Relaxed surfaces of Mg3BN3 (P63/mmc)

Miller indices refer to the conventional cell with roughly a = 3.5 Å, c = 16.0 Å. A slab's termination, or an adsorbate's site, needn't be the most stable one. Unless it was free, the lattice is the bulk crystal's, which may come from another functional.

A (10-10) slab (6 B, 18 Mg and 18 N atoms), relaxed in RPBE:
42
Lattice="3.6003 0 0 0 16.2656 0 0 0 22.6344" pbc="T T F"
Mg 0 10.198 7.236
N 0 12.199 7.214
Mg 0 14.201 7.236
N 1.8 9.367 7.978
N 1.8 15.031 7.978
Mg 1.8 12.199 8.148
B 1.8 0.134 8.154
B 1.8 7.999 8.154
N 1.8 1.445 8.417
N 1.8 6.688 8.417
Mg 1.8 4.066 8.492
Mg 0 1.95 9.347
N 0 4.066 9.326
Mg 0 6.183 9.347
Mg 1.8 10.086 10.148
Mg 1.8 14.313 10.148
N 1.8 12.199 10.218
N 0 9.477 11.157
Mg 0 12.199 11.208
N 0 14.921 11.157
B 0 0 11.317
B 0 8.133 11.317
Mg 0 4.066 11.427
N 0 1.344 11.477
N 0 6.789 11.477
N 1.8 4.066 12.416
Mg 1.8 1.953 12.486
Mg 1.8 6.18 12.486
Mg 0 10.082 13.288
N 0 12.199 13.308
Mg 0 14.316 13.288
Mg 1.8 12.199 14.143
N 1.8 9.578 14.217
N 1.8 14.821 14.217
Mg 1.8 4.066 14.486
B 1.8 8.266 14.481
B 1.8 16.132 14.481
N 1.8 1.234 14.657
N 1.8 6.899 14.657
Mg 0 2.065 15.398
N 0 4.066 15.42
Mg 0 6.068 15.398

A (10-10) slab with H added as an adsorbate (12 B, 1 H, 36 Mg and 36 N atoms), relaxed in RPBE with the first 50 atoms held:
85
Lattice="7.2005 0 0 0 16.2656 0 0 0 22.6344" pbc="T T F"
Mg 0 10.198 5.986
Mg 3.6 10.198 5.986
N 0 12.199 5.964
N 3.6 12.199 5.964
Mg 0 14.201 5.986
Mg 3.6 14.201 5.986
N 1.8 9.367 6.728
N 5.4 9.367 6.728
N 1.8 15.031 6.728
N 5.4 15.031 6.728
B 1.8 0.134 6.904
B 5.4 0.134 6.904
B 1.8 7.999 6.904
B 5.4 7.999 6.904
Mg 1.8 12.199 6.898
Mg 5.4 12.199 6.898
N 1.8 1.445 7.167
N 5.4 1.445 7.167
Mg 1.8 4.066 7.242
Mg 5.4 4.066 7.242
N 1.8 6.688 7.167
N 5.4 6.688 7.167
Mg 0 1.95 8.097
Mg 3.6 1.95 8.097
N 0 4.066 8.076
N 3.6 4.066 8.076
Mg 0 6.183 8.097
Mg 3.6 6.183 8.097
Mg 1.8 10.086 8.898
Mg 5.4 10.086 8.898
Mg 1.8 14.313 8.898
Mg 5.4 14.313 8.898
N 1.8 12.199 8.968
N 5.4 12.199 8.968
N 0 9.477 9.907
N 3.6 9.477 9.907
N 0 14.921 9.907
N 3.6 14.921 9.907
Mg 0 12.199 9.958
Mg 3.6 12.199 9.958
B 0 0 10.067
B 3.6 0 10.067
B 0 8.133 10.067
B 3.6 8.133 10.067
N 0 1.344 10.227
N 3.6 1.344 10.227
Mg 0 4.066 10.177
Mg 3.6 4.066 10.177
N 0 6.789 10.227
N 3.6 6.789 10.227
Mg 5.397 1.955 11.17
N 1.789 4.058 11.213
N 5.411 4.075 11.213
Mg 1.803 6.178 11.17
Mg 1.813 1.945 11.258
Mg 5.388 6.188 11.258
Mg 0.117 10.068 12.031
Mg 3.484 10.071 12.027
Mg 3.716 14.327 12.027
Mg 7.084 14.33 12.031
N 0 12.199 12.086
N 3.6 12.199 12.084
N 1.803 9.274 12.879
Mg 5.4 11.838 12.883
Mg 1.801 12.559 12.884
N 5.397 15.124 12.879
N 5.398 9.684 12.956
N 1.803 14.715 12.956
B 5.388 0.146 13.175
B 1.813 7.986 13.176
B 5.387 8.375 13.221
B 1.814 16.023 13.222
Mg 5.331 3.852 13.267
Mg 1.87 4.283 13.268
N 1.824 1.126 13.392
N 5.39 1.509 13.4
N 1.81 6.623 13.401
N 5.376 7.006 13.391
Mg 0.09 1.964 14.117
Mg 7.111 6.17 14.121
Mg 3.506 2.06 14.271
N 0 4.067 14.268
N 3.6 4.067 14.304
Mg 3.695 6.074 14.273
H 7.199 4.068 15.304

A (10-10) slab (12 B, 36 Mg and 36 N atoms), relaxed in RPBE with the first 50 atoms held:
84
Lattice="7.2005 0 0 0 16.2656 0 0 0 22.6344" pbc="T T F"
Mg 0 10.198 5.986
Mg 3.6 10.198 5.986
N 0 12.199 5.964
N 3.6 12.199 5.964
Mg 0 14.201 5.986
Mg 3.6 14.201 5.986
N 1.8 9.367 6.728
N 5.4 9.367 6.728
N 1.8 15.031 6.728
N 5.4 15.031 6.728
B 1.8 0.134 6.904
B 5.4 0.134 6.904
B 1.8 7.999 6.904
B 5.4 7.999 6.904
Mg 1.8 12.199 6.898
Mg 5.4 12.199 6.898
N 1.8 1.445 7.167
N 5.4 1.445 7.167
Mg 1.8 4.066 7.242
Mg 5.4 4.066 7.242
N 1.8 6.688 7.167
N 5.4 6.688 7.167
Mg 0 1.95 8.097
Mg 3.6 1.95 8.097
N 0 4.066 8.076
N 3.6 4.066 8.076
Mg 0 6.183 8.097
Mg 3.6 6.183 8.097
Mg 1.8 10.086 8.898
Mg 5.4 10.086 8.898
Mg 1.8 14.313 8.898
Mg 5.4 14.313 8.898
N 1.8 12.199 8.968
N 5.4 12.199 8.968
N 0 9.477 9.907
N 3.6 9.477 9.907
N 0 14.921 9.907
N 3.6 14.921 9.907
Mg 0 12.199 9.958
Mg 3.6 12.199 9.958
B 0 0 10.067
B 3.6 0 10.067
B 0 8.133 10.067
B 3.6 8.133 10.067
N 0 1.344 10.227
N 3.6 1.344 10.227
Mg 0 4.066 10.177
Mg 3.6 4.066 10.177
N 0 6.789 10.227
N 3.6 6.789 10.227
Mg 5.4 1.964 11.196
N 1.8 4.061 11.167
N 5.4 4.071 11.167
Mg 1.8 6.169 11.196
Mg 1.8 1.96 11.264
Mg 5.4 6.173 11.263
Mg 0.108 10.074 12.031
Mg 3.494 10.074 12.031
Mg 3.707 14.324 12.031
Mg 7.093 14.324 12.031
N 0 12.199 12.072
N 3.6 12.199 12.073
N 1.8 9.341 12.898
Mg 5.401 11.853 12.868
Mg 1.8 12.546 12.868
N 5.4 15.058 12.898
N 5.402 9.681 12.953
N 1.799 14.718 12.953
B 5.401 0.087 13.188
Mg 5.401 3.901 13.25
B 1.8 8.047 13.188
B 5.401 8.372 13.243
B 1.8 16.027 13.243
Mg 1.8 4.231 13.25
N 1.801 1.124 13.428
N 5.4 1.443 13.405
N 1.8 6.69 13.404
N 5.4 7.01 13.428
Mg 0.072 2.079 14.178
Mg 3.528 2.08 14.175
N 0 4.066 14.19
N 3.6 4.066 14.19
Mg 3.673 6.053 14.174
Mg 7.128 6.053 14.176

A (10-10) slab with O added as an adsorbate (12 B, 36 Mg, 36 N and 1 O atoms), relaxed in r2SCAN with the first 50 atoms held:
85
Lattice="7.0697 0 0 0 16.0049 0 0 0 22.4834" pbc="T T F"
N 0 12.004 5.941
N 3.535 12.004 5.941
Mg 0 10.032 5.961
Mg 3.535 10.032 5.961
Mg 0 13.975 5.961
Mg 3.535 13.975 5.961
N 1.767 9.224 6.716
N 5.302 9.224 6.716
N 1.767 14.784 6.716
N 5.302 14.784 6.716
B 1.767 0.132 6.892
B 5.302 0.132 6.892
B 1.767 7.87 6.892
B 5.302 7.87 6.892
Mg 1.767 12.004 6.858
Mg 5.302 12.004 6.858
N 1.767 1.43 7.156
N 5.302 1.43 7.156
Mg 1.767 4.001 7.214
Mg 5.302 4.001 7.214
N 1.767 6.573 7.156
N 5.302 6.573 7.156
Mg 0 1.929 8.076
Mg 3.535 1.929 8.076
N 0 4.001 8.053
N 3.535 4.001 8.053
Mg 0 6.074 8.076
Mg 3.535 6.074 8.076
Mg 1.767 9.929 8.829
Mg 5.302 9.929 8.829
Mg 1.767 14.078 8.829
Mg 5.302 14.078 8.829
N 1.767 12.004 8.89
N 5.302 12.004 8.89
N 0 9.332 9.824
N 3.535 9.332 9.824
N 0 14.676 9.824
N 3.535 14.676 9.824
Mg 0 12.004 9.869
Mg 3.535 12.004 9.869
B 0 0 9.992
B 3.535 0 9.992
B 0 8.002 9.992
B 3.535 8.002 9.992
Mg 0 4.001 10.114
Mg 3.535 4.001 10.114
N 0 1.329 10.159
N 3.535 1.329 10.159
N 0 6.673 10.159
N 3.535 6.673 10.159
Mg 5.303 1.942 11.107
N 1.768 3.997 11.093
N 5.302 4.007 11.093
Mg 1.769 6.057 11.112
Mg 1.767 1.936 11.186
Mg 5.3 6.061 11.189
Mg 0.094 9.847 11.912
Mg 3.433 9.925 11.892
N 0.031 11.959 11.883
Mg 3.648 14.089 11.88
N 3.548 12.003 11.976
Mg 6.983 14.094 11.976
N 5.295 14.875 12.69
N 1.777 9.181 12.752
N 5.303 9.515 12.804
N 1.801 14.507 12.77
Mg 5.273 11.626 12.885
Mg 1.817 12.369 12.885
B 5.299 0.135 13.025
Mg 5.304 3.815 13.14
Mg 1.77 4.176 13.138
B 1.775 7.902 13.052
B 5.297 8.222 13.1
B 1.791 15.795 13.077
N 1.774 1.133 13.283
N 5.304 1.471 13.27
N 1.769 6.562 13.265
N 5.3 6.879 13.285
O 7.014 12.265 13.437
Mg 0.079 2.052 14.056
Mg 3.462 2.056 14.06
N 0.003 4.004 14.063
N 3.536 4.006 14.065
Mg 3.608 5.952 14.056
Mg 6.997 5.952 14.053

A (10-10) slab with O added as an adsorbate (12 B, 36 Mg, 36 N and 1 O atoms), relaxed in r2SCAN with the first 50 atoms held:
85
Lattice="7.0697 0 0 0 16.0049 0 0 0 22.4834" pbc="T T F"
N 0 12.004 5.941
N 3.535 12.004 5.941
Mg 0 10.032 5.961
Mg 3.535 10.032 5.961
Mg 0 13.975 5.961
Mg 3.535 13.975 5.961
N 1.767 9.224 6.716
N 5.302 9.224 6.716
N 1.767 14.784 6.716
N 5.302 14.784 6.716
B 1.767 0.132 6.892
B 5.302 0.132 6.892
B 1.767 7.87 6.892
B 5.302 7.87 6.892
Mg 1.767 12.004 6.858
Mg 5.302 12.004 6.858
N 1.767 1.43 7.156
N 5.302 1.43 7.156
Mg 1.767 4.001 7.214
Mg 5.302 4.001 7.214
N 1.767 6.573 7.156
N 5.302 6.573 7.156
Mg 0 1.929 8.076
Mg 3.535 1.929 8.076
N 0 4.001 8.053
N 3.535 4.001 8.053
Mg 0 6.074 8.076
Mg 3.535 6.074 8.076
Mg 1.767 9.929 8.829
Mg 5.302 9.929 8.829
Mg 1.767 14.078 8.829
Mg 5.302 14.078 8.829
N 1.767 12.004 8.89
N 5.302 12.004 8.89
N 0 9.332 9.824
N 3.535 9.332 9.824
N 0 14.676 9.824
N 3.535 14.676 9.824
Mg 0 12.004 9.869
Mg 3.535 12.004 9.869
B 0 0 9.992
B 3.535 0 9.992
B 0 8.002 9.992
B 3.535 8.002 9.992
Mg 0 4.001 10.114
Mg 3.535 4.001 10.114
N 0 1.329 10.159
N 3.535 1.329 10.159
N 0 6.673 10.159
N 3.535 6.673 10.159
Mg 1.767 1.927 11.106
N 1.763 4.005 11.103
N 5.304 3.999 11.092
Mg 5.301 6.064 11.107
Mg 5.304 1.926 11.202
Mg 1.772 6.066 11.192
Mg 3.639 9.925 11.901
Mg 6.964 9.925 11.901
N 3.535 12.008 11.95
Mg 0.106 14.099 11.903
Mg 3.43 14.096 11.9
N 0 12.009 11.951
N 5.301 9.171 12.742
N 1.77 14.854 12.738
N 1.767 9.535 12.807
Mg 1.768 11.665 12.752
Mg 5.302 12.364 12.751
N 5.301 14.488 12.8
B 5.298 7.897 13.049
B 1.792 0.125 13.05
Mg 1.823 3.736 13.126
Mg 5.247 4.144 13.114
B 1.768 8.243 13.102
B 5.295 15.784 13.093
N 5.294 1.122 13.282
N 1.802 1.463 13.275
N 5.299 6.555 13.273
N 1.766 6.897 13.293
N 0.001 3.991 13.942
Mg 0.074 5.977 14.021
Mg 7.008 1.95 14.148
N 3.534 3.999 14.089
Mg 3.451 5.947 14.067
Mg 3.637 2.042 14.164
O 6.96 3.39 15.379

A (10-10) slab with O added as an adsorbate (12 B, 36 Mg, 36 N and 1 O atoms), relaxed in r2SCAN with the first 50 atoms held:
85
Lattice="7.0697 0 0 0 16.0049 0 0 0 22.4834" pbc="T T F"
N 0 12.004 5.941
N 3.535 12.004 5.941
Mg 0 10.032 5.961
Mg 3.535 10.032 5.961
Mg 0 13.975 5.961
Mg 3.535 13.975 5.961
N 1.767 9.224 6.716
N 5.302 9.224 6.716
N 1.767 14.784 6.716
N 5.302 14.784 6.716
B 1.767 0.132 6.892
B 5.302 0.132 6.892
B 1.767 7.87 6.892
B 5.302 7.87 6.892
Mg 1.767 12.004 6.858
Mg 5.302 12.004 6.858
N 1.767 1.43 7.156
N 5.302 1.43 7.156
Mg 1.767 4.001 7.214
Mg 5.302 4.001 7.214
N 1.767 6.573 7.156
N 5.302 6.573 7.156
Mg 0 1.929 8.076
Mg 3.535 1.929 8.076
N 0 4.001 8.053
N 3.535 4.001 8.053
Mg 0 6.074 8.076
Mg 3.535 6.074 8.076
Mg 1.767 9.929 8.829
Mg 5.302 9.929 8.829
Mg 1.767 14.078 8.829
Mg 5.302 14.078 8.829
N 1.767 12.004 8.89
N 5.302 12.004 8.89
N 0 9.332 9.824
N 3.535 9.332 9.824
N 0 14.676 9.824
N 3.535 14.676 9.824
Mg 0 12.004 9.869
Mg 3.535 12.004 9.869
B 0 0 9.992
B 3.535 0 9.992
B 0 8.002 9.992
B 3.535 8.002 9.992
Mg 0 4.001 10.114
Mg 3.535 4.001 10.114
N 0 1.329 10.159
N 3.535 1.329 10.159
N 0 6.673 10.159
N 3.535 6.673 10.159
Mg 5.308 1.919 11.095
N 1.783 4.009 11.055
N 5.287 3.994 11.055
Mg 1.761 6.083 11.095
Mg 1.754 1.941 11.216
Mg 5.315 6.062 11.216
Mg 0.113 9.902 11.908
Mg 3.426 9.9 11.909
Mg 3.644 14.109 11.91
Mg 6.957 14.107 11.909
N 0.001 12.004 11.961
N 3.534 12.004 11.962
N 1.768 9.111 12.726
Mg 5.303 11.628 12.745
N 5.302 14.898 12.726
N 5.306 9.492 12.812
Mg 1.767 12.382 12.752
N 1.764 14.518 12.811
Mg 5.172 3.768 13.045
Mg 1.898 4.232 13.044
B 5.297 0.156 13.088
B 1.773 7.848 13.086
B 5.322 8.206 13.154
B 1.747 15.804 13.154
N 5.285 1.489 13.349
N 1.784 6.515 13.347
N 1.735 1.139 13.384
N 5.335 6.866 13.384
N 0.001 4.001 13.527
N 3.535 4.002 14.132
Mg 3.436 2.042 14.159
Mg 0.062 2.152 14.18
Mg 7.009 5.85 14.179
Mg 3.634 5.961 14.156
O 7.069 4.002 15.135

A (10-10) slab with S added as an adsorbate (12 B, 36 Mg, 36 N and 1 S atoms), relaxed in r2SCAN with the first 50 atoms held:
85
Lattice="7.0697 0 0 0 16.0049 0 0 0 22.4834" pbc="T T F"
N 0 12.004 5.941
N 3.535 12.004 5.941
Mg 0 10.032 5.961
Mg 3.535 10.032 5.961
Mg 0 13.975 5.961
Mg 3.535 13.975 5.961
N 1.767 9.224 6.716
N 5.302 9.224 6.716
N 1.767 14.784 6.716
N 5.302 14.784 6.716
B 1.767 0.132 6.892
B 5.302 0.132 6.892
B 1.767 7.87 6.892
B 5.302 7.87 6.892
Mg 1.767 12.004 6.858
Mg 5.302 12.004 6.858
N 1.767 1.43 7.156
N 5.302 1.43 7.156
Mg 1.767 4.001 7.214
Mg 5.302 4.001 7.214
N 1.767 6.573 7.156
N 5.302 6.573 7.156
Mg 0 1.929 8.076
Mg 3.535 1.929 8.076
N 0 4.001 8.053
N 3.535 4.001 8.053
Mg 0 6.074 8.076
Mg 3.535 6.074 8.076
Mg 1.767 9.929 8.829
Mg 5.302 9.929 8.829
Mg 1.767 14.078 8.829
Mg 5.302 14.078 8.829
N 1.767 12.004 8.89
N 5.302 12.004 8.89
N 0 9.332 9.824
N 3.535 9.332 9.824
N 0 14.676 9.824
N 3.535 14.676 9.824
Mg 0 12.004 9.869
Mg 3.535 12.004 9.869
B 0 0 9.992
B 3.535 0 9.992
B 0 8.002 9.992
B 3.535 8.002 9.992
Mg 0 4.001 10.114
Mg 3.535 4.001 10.114
N 0 1.329 10.159
N 3.535 1.329 10.159
N 0 6.673 10.159
N 3.535 6.673 10.159
Mg 5.305 1.925 11.101
N 1.766 4.002 11.081
N 5.304 4 11.081
Mg 1.765 6.077 11.101
Mg 1.766 1.934 11.209
Mg 5.304 6.068 11.209
Mg 0.109 9.91 11.904
Mg 3.428 9.911 11.903
Mg 3.642 14.097 11.904
Mg 6.961 14.097 11.904
N 0 12.004 11.956
N 3.535 12.004 11.956
N 1.769 9.135 12.728
N 5.301 14.871 12.729
N 5.303 9.512 12.804
Mg 5.302 11.642 12.754
Mg 1.767 12.366 12.754
N 1.767 14.496 12.803
B 5.295 0.137 13.061
Mg 5.226 3.779 13.085
Mg 1.844 4.224 13.084
B 1.776 7.865 13.06
B 5.306 8.221 13.12
B 1.763 15.786 13.12
N 1.759 1.124 13.329
N 5.292 1.475 13.299
N 1.779 6.527 13.299
N 5.311 6.878 13.329
N 0 4.002 13.831
Mg 0.066 2.016 14.149
Mg 3.443 2.053 14.15
N 3.535 4.001 14.072
Mg 3.627 5.948 14.151
Mg 7.004 5.988 14.151
S 7.069 4.006 15.702

A (10-10) slab (12 B, 36 Mg and 36 N atoms), relaxed in r2SCAN with the first 50 atoms held:
84
Lattice="7.0697 0 0 0 16.0049 0 0 0 22.4834" pbc="T T F"
N 0 12.004 5.941
N 3.535 12.004 5.941
Mg 0 10.032 5.961
Mg 3.535 10.032 5.961
Mg 0 13.975 5.961
Mg 3.535 13.975 5.961
N 1.767 9.224 6.716
N 5.302 9.224 6.716
N 1.767 14.784 6.716
N 5.302 14.784 6.716
B 1.767 0.132 6.892
B 5.302 0.132 6.892
B 1.767 7.87 6.892
B 5.302 7.87 6.892
Mg 1.767 12.004 6.858
Mg 5.302 12.004 6.858
N 1.767 1.43 7.156
N 5.302 1.43 7.156
Mg 1.767 4.001 7.214
Mg 5.302 4.001 7.214
N 1.767 6.573 7.156
N 5.302 6.573 7.156
Mg 0 1.929 8.076
Mg 3.535 1.929 8.076
N 0 4.001 8.053
N 3.535 4.001 8.053
Mg 0 6.074 8.076
Mg 3.535 6.074 8.076
Mg 1.767 9.929 8.829
Mg 5.302 9.929 8.829
Mg 1.767 14.078 8.829
Mg 5.302 14.078 8.829
N 1.767 12.004 8.89
N 5.302 12.004 8.89
N 0 9.332 9.824
N 3.535 9.332 9.824
N 0 14.676 9.824
N 3.535 14.676 9.824
Mg 0 12.004 9.869
Mg 3.535 12.004 9.869
B 0 0 9.992
B 3.535 0 9.992
B 0 8.002 9.992
B 3.535 8.002 9.992
Mg 0 4.001 10.114
Mg 3.535 4.001 10.114
N 0 1.329 10.159
N 3.535 1.329 10.159
N 0 6.673 10.159
N 3.535 6.673 10.159
Mg 5.302 1.942 11.107
N 1.768 3.996 11.095
N 5.302 4.006 11.095
Mg 1.768 6.06 11.107
Mg 1.768 1.935 11.186
Mg 5.302 6.067 11.186
Mg 0.104 9.919 11.901
Mg 3.431 9.919 11.901
N 0 12.004 11.949
N 3.535 12.004 11.949
Mg 3.639 14.089 11.9
Mg 6.966 14.089 11.901
Mg 5.302 11.659 12.749
Mg 1.767 12.348 12.749
N 1.767 9.179 12.751
N 5.302 9.529 12.807
N 1.768 14.479 12.807
N 5.302 14.828 12.751
B 5.302 0.101 13.048
B 1.768 7.9 13.048
Mg 5.301 3.819 13.138
Mg 1.769 4.183 13.138
B 5.302 8.234 13.097
B 1.768 15.774 13.097
N 1.768 1.114 13.283
N 5.302 1.443 13.264
N 1.768 6.559 13.264
N 5.302 6.888 13.283
Mg 0.075 2.049 14.045
Mg 3.46 2.048 14.047
Mg 3.61 5.954 14.047
Mg 6.994 5.953 14.044
N 0 4.001 14.058
N 3.535 4.001 14.064

A (10-10) slab with O added as an adsorbate (12 B, 36 Mg, 36 N and 1 O atoms), relaxed in HSE06+D4 with the first 50 atoms held:
85
Lattice="7.0697 0 0 0 16.0049 0 0 0 22.4834" pbc="T T F"
N 0 12.004 5.941
N 3.535 12.004 5.941
Mg 0 10.032 5.961
Mg 3.535 10.032 5.961
Mg 0 13.975 5.961
Mg 3.535 13.975 5.961
N 1.767 9.224 6.716
N 5.302 9.224 6.716
N 1.767 14.784 6.716
N 5.302 14.784 6.716
B 1.767 0.132 6.892
B 5.302 0.132 6.892
B 1.767 7.87 6.892
B 5.302 7.87 6.892
Mg 1.767 12.004 6.858
Mg 5.302 12.004 6.858
N 1.767 1.43 7.156
N 5.302 1.43 7.156
Mg 1.767 4.001 7.214
Mg 5.302 4.001 7.214
N 1.767 6.573 7.156
N 5.302 6.573 7.156
Mg 0 1.929 8.076
Mg 3.535 1.929 8.076
N 0 4.001 8.053
N 3.535 4.001 8.053
Mg 0 6.074 8.076
Mg 3.535 6.074 8.076
Mg 1.767 9.929 8.829
Mg 5.302 9.929 8.829
Mg 1.767 14.078 8.829
Mg 5.302 14.078 8.829
N 1.767 12.004 8.89
N 5.302 12.004 8.89
N 0 9.332 9.824
N 3.535 9.332 9.824
N 0 14.676 9.824
N 3.535 14.676 9.824
Mg 0 12.004 9.869
Mg 3.535 12.004 9.869
B 0 0 9.992
B 3.535 0 9.992
B 0 8.002 9.992
B 3.535 8.002 9.992
Mg 0 4.001 10.114
Mg 3.535 4.001 10.114
N 0 1.329 10.159
N 3.535 1.329 10.159
N 0 6.673 10.159
N 3.535 6.673 10.159
N 1.782 4.011 11.037
N 5.288 3.992 11.037
Mg 5.307 1.926 11.078
Mg 1.762 6.077 11.078
Mg 1.756 1.957 11.19
Mg 5.314 6.045 11.19
Mg 0.122 9.908 11.892
Mg 3.418 9.905 11.893
N 0.001 12.004 11.948
N 3.534 12.004 11.949
Mg 3.651 14.103 11.894
Mg 6.948 14.1 11.892
N 1.768 9.099 12.693
Mg 5.303 11.615 12.712
Mg 1.767 12.396 12.719
N 5.302 14.91 12.693
N 5.307 9.494 12.799
N 1.763 14.516 12.798
Mg 5.181 3.768 13.024
Mg 1.889 4.232 13.023
B 5.298 0.164 13.054
B 1.771 7.84 13.053
B 5.323 8.214 13.154
B 1.747 15.796 13.154
N 5.287 1.494 13.32
N 1.782 6.51 13.318
N 1.736 1.13 13.392
N 5.334 6.876 13.392
N 0.001 4.001 13.528
Mg 3.442 2.05 14.13
N 3.535 4.002 14.087
Mg 3.628 5.953 14.127
Mg 0.058 2.151 14.157
Mg 7.013 5.852 14.156
O 7.069 4.002 15.099

A (10-10) slab (12 B, 36 Mg and 36 N atoms), relaxed in HSE06+D4 with the first 50 atoms held:
84
Lattice="7.0697 0 0 0 16.0049 0 0 0 22.4834" pbc="T T F"
N 0 12.004 5.941
N 3.535 12.004 5.941
Mg 0 10.032 5.961
Mg 3.535 10.032 5.961
Mg 0 13.975 5.961
Mg 3.535 13.975 5.961
N 1.767 9.224 6.716
N 5.302 9.224 6.716
N 1.767 14.784 6.716
N 5.302 14.784 6.716
B 1.767 0.132 6.892
B 5.302 0.132 6.892
B 1.767 7.87 6.892
B 5.302 7.87 6.892
Mg 1.767 12.004 6.858
Mg 5.302 12.004 6.858
N 1.767 1.43 7.156
N 5.302 1.43 7.156
Mg 1.767 4.001 7.214
Mg 5.302 4.001 7.214
N 1.767 6.573 7.156
N 5.302 6.573 7.156
Mg 0 1.929 8.076
Mg 3.535 1.929 8.076
N 0 4.001 8.053
N 3.535 4.001 8.053
Mg 0 6.074 8.076
Mg 3.535 6.074 8.076
Mg 1.767 9.929 8.829
Mg 5.302 9.929 8.829
Mg 1.767 14.078 8.829
Mg 5.302 14.078 8.829
N 1.767 12.004 8.89
N 5.302 12.004 8.89
N 0 9.332 9.824
N 3.535 9.332 9.824
N 0 14.676 9.824
N 3.535 14.676 9.824
Mg 0 12.004 9.869
Mg 3.535 12.004 9.869
B 0 0 9.992
B 3.535 0 9.992
B 0 8.002 9.992
B 3.535 8.002 9.992
Mg 0 4.001 10.114
Mg 3.535 4.001 10.114
N 0 1.329 10.159
N 3.535 1.329 10.159
N 0 6.673 10.159
N 3.535 6.673 10.159
Mg 5.302 1.951 11.083
N 1.767 3.994 11.066
N 5.302 4.009 11.066
Mg 1.767 6.051 11.083
Mg 1.767 1.941 11.158
Mg 5.302 6.061 11.158
Mg 0.11 9.923 11.883
Mg 3.426 9.923 11.883
N 0 12.004 11.937
N 3.535 12.004 11.937
Mg 3.644 14.084 11.882
Mg 6.96 14.084 11.883
N 1.768 9.175 12.719
Mg 5.302 11.647 12.711
Mg 1.767 12.36 12.711
N 5.302 14.831 12.719
N 5.303 9.522 12.769
N 1.767 14.485 12.769
B 5.302 0.102 13.007
B 1.768 7.899 13.007
Mg 5.303 3.826 13.099
Mg 1.767 4.176 13.099
B 5.302 8.229 13.051
B 1.767 15.778 13.051
N 1.768 1.117 13.236
N 5.303 1.442 13.219
N 1.767 6.56 13.219
N 5.302 6.886 13.235
Mg 0.074 2.054 13.977
Mg 3.461 2.053 13.976
N 0 4.001 14.006
N 3.535 4.001 14.005
Mg 3.609 5.949 13.976
Mg 6.996 5.948 13.976

A (10-10) slab with S added as an adsorbate (12 B, 36 Mg, 36 N and 1 S atoms), relaxed in HSE06+D4 with the first 50 atoms held:
85
Lattice="7.0697 0 0 0 16.0049 0 0 0 22.4834" pbc="T T F"
N 0 12.004 5.941
N 3.535 12.004 5.941
Mg 0 10.032 5.961
Mg 3.535 10.032 5.961
Mg 0 13.975 5.961
Mg 3.535 13.975 5.961
N 1.767 9.224 6.716
N 5.302 9.224 6.716
N 1.767 14.784 6.716
N 5.302 14.784 6.716
B 1.767 0.132 6.892
B 5.302 0.132 6.892
B 1.767 7.87 6.892
B 5.302 7.87 6.892
Mg 1.767 12.004 6.858
Mg 5.302 12.004 6.858
N 1.767 1.43 7.156
N 5.302 1.43 7.156
Mg 1.767 4.001 7.214
Mg 5.302 4.001 7.214
N 1.767 6.573 7.156
N 5.302 6.573 7.156
Mg 0 1.929 8.076
Mg 3.535 1.929 8.076
N 0 4.001 8.053
N 3.535 4.001 8.053
Mg 0 6.074 8.076
Mg 3.535 6.074 8.076
Mg 1.767 9.929 8.829
Mg 5.302 9.929 8.829
Mg 1.767 14.078 8.829
Mg 5.302 14.078 8.829
N 1.767 12.004 8.89
N 5.302 12.004 8.89
N 0 9.332 9.824
N 3.535 9.332 9.824
N 0 14.676 9.824
N 3.535 14.676 9.824
Mg 0 12.004 9.869
Mg 3.535 12.004 9.869
B 0 0 9.992
B 3.535 0 9.992
B 0 8.002 9.992
B 3.535 8.002 9.992
Mg 0 4.001 10.114
Mg 3.535 4.001 10.114
N 0 1.329 10.159
N 3.535 1.329 10.159
N 0 6.673 10.159
N 3.535 6.673 10.159
Mg 5.304 1.93 11.087
N 1.766 4.006 11.07
N 5.303 3.995 11.07
Mg 1.765 6.072 11.086
Mg 1.766 1.953 11.19
Mg 5.304 6.048 11.19
Mg 0.112 9.911 11.89
Mg 3.419 9.91 11.89
N 3.532 12.003 11.945
N 7.067 12.003 11.945
Mg 3.645 14.095 11.891
Mg 6.953 14.096 11.892
N 1.764 9.11 12.686
Mg 5.3 11.625 12.716
Mg 1.765 12.38 12.719
N 5.297 14.893 12.69
N 5.302 9.509 12.783
N 1.766 14.496 12.789
B 5.289 0.15 13.036
B 1.768 7.849 13.033
Mg 5.225 3.772 13.074
Mg 1.838 4.231 13.074
B 5.305 8.227 13.127
B 1.763 15.777 13.133
N 5.288 1.483 13.29
N 1.771 6.517 13.289
N 1.758 1.111 13.357
N 5.309 6.888 13.353
N 7.066 4 13.822
N 3.532 4 14.049
Mg 0.058 2.014 14.142
Mg 7.007 5.987 14.146
Mg 3.445 2.06 14.15
Mg 3.619 5.941 14.152
S 0.004 4.003 15.67
